Relaxed structures from a DFT study of the reaction Zn(C2H5)2* → Zn(C2H5)* + C2H5* on Ir(111) precovered with 15.5 Zn per nm²

They can include metastable forms and reference structures, such as a clean host or a free molecule. Learned potentials proposed many of the starting structures, and made any amorphous part.

A slab (Ir96Zn16), relaxed in rev-vdW-DF2 with the first 64 atoms held:
112
Lattice="10.9144 0 0 -5.4572 9.4522 0 0 0 32.5" pbc="T T F"
Ir 1.364 0.788 6
Ir 4.093 0.788 6
Ir 6.822 0.788 6
Ir 9.55 0.788 6
Ir 0 3.151 6
Ir 2.729 3.151 6
Ir 5.457 3.151 6
Ir 8.186 3.151 6
Ir -1.364 5.514 6
Ir 1.364 5.514 6
Ir 4.093 5.514 6
Ir 6.822 5.514 6
Ir -2.729 7.877 6
Ir 0 7.877 6
Ir 2.729 7.877 6
Ir 5.457 7.877 6
Ir 0 0 8.228
Ir 2.729 0 8.228
Ir 5.457 0 8.228
Ir 8.186 0 8.228
Ir -1.364 2.363 8.228
Ir 1.364 2.363 8.228
Ir 4.093 2.363 8.228
Ir 6.822 2.363 8.228
Ir -2.729 4.726 8.228
Ir 0 4.726 8.228
Ir 2.729 4.726 8.228
Ir 5.457 4.726 8.228
Ir -4.093 7.089 8.228
Ir -1.364 7.089 8.228
Ir 1.364 7.089 8.228
Ir 4.093 7.089 8.228
Ir 0 1.575 10.456
Ir 2.729 1.575 10.456
Ir 5.457 1.575 10.456
Ir 8.186 1.575 10.456
Ir -1.364 3.938 10.456
Ir 1.364 3.938 10.456
Ir 4.093 3.938 10.456
Ir 6.822 3.938 10.456
Ir -2.729 6.301 10.456
Ir 0 6.301 10.456
Ir 2.729 6.301 10.456
Ir 5.457 6.301 10.456
Ir -4.093 8.665 10.456
Ir -1.364 8.665 10.456
Ir 1.364 8.665 10.456
Ir 4.093 8.665 10.456
Ir 1.364 0.788 12.684
Ir 4.093 0.788 12.684
Ir 6.822 0.788 12.684
Ir 9.55 0.788 12.684
Ir 0 3.151 12.684
Ir 2.729 3.151 12.684
Ir 5.457 3.151 12.684
Ir 8.186 3.151 12.684
Ir -1.364 5.514 12.684
Ir 1.364 5.514 12.684
Ir 4.093 5.514 12.684
Ir 6.822 5.514 12.684
Ir -2.729 7.877 12.684
Ir 0 7.877 12.684
Ir 2.729 7.877 12.684
Ir 5.457 7.877 12.684
Ir -1.361 2.361 14.899
Ir 1.368 2.361 14.898
Ir 4.096 2.361 14.899
Ir 6.825 2.361 14.899
Ir -2.725 4.724 14.898
Ir 0.004 4.724 14.898
Ir 2.732 4.724 14.898
Ir 5.461 4.724 14.898
Ir -4.09 7.087 14.899
Ir -1.361 7.087 14.898
Ir 1.368 7.087 14.898
Ir 4.096 7.087 14.899
Ir -5.454 9.45 14.898
Ir -2.725 9.45 14.899
Ir 0.004 9.45 14.899
Ir 2.732 9.45 14.899
Ir 0.011 1.569 17.123
Ir 2.739 1.569 17.123
Ir 5.468 1.569 17.125
Ir 8.196 1.569 17.125
Ir -1.354 3.932 17.124
Ir 1.375 3.932 17.123
Ir 4.104 3.932 17.123
Ir 6.832 3.933 17.124
Ir -2.718 6.296 17.123
Ir 0.011 6.295 17.124
Ir 2.739 6.295 17.124
Ir 5.468 6.295 17.124
Ir -4.082 8.658 17.124
Ir -1.354 8.658 17.124
Ir 1.375 8.658 17.123
Ir 4.103 8.659 17.123
Zn 1.376 0.78 19.313
Zn 4.106 0.78 19.313
Zn 6.833 0.782 19.311
Zn 9.56 0.781 19.314
Zn 0.012 3.144 19.314
Zn 2.74 3.144 19.313
Zn 5.469 3.144 19.313
Zn 8.197 3.144 19.314
Zn -1.353 5.507 19.314
Zn 1.376 5.507 19.314
Zn 4.104 5.507 19.314
Zn 6.833 5.507 19.313
Zn -2.717 7.87 19.313
Zn 0.012 7.871 19.313
Zn 2.739 7.872 19.313
Zn 5.469 7.87 19.313
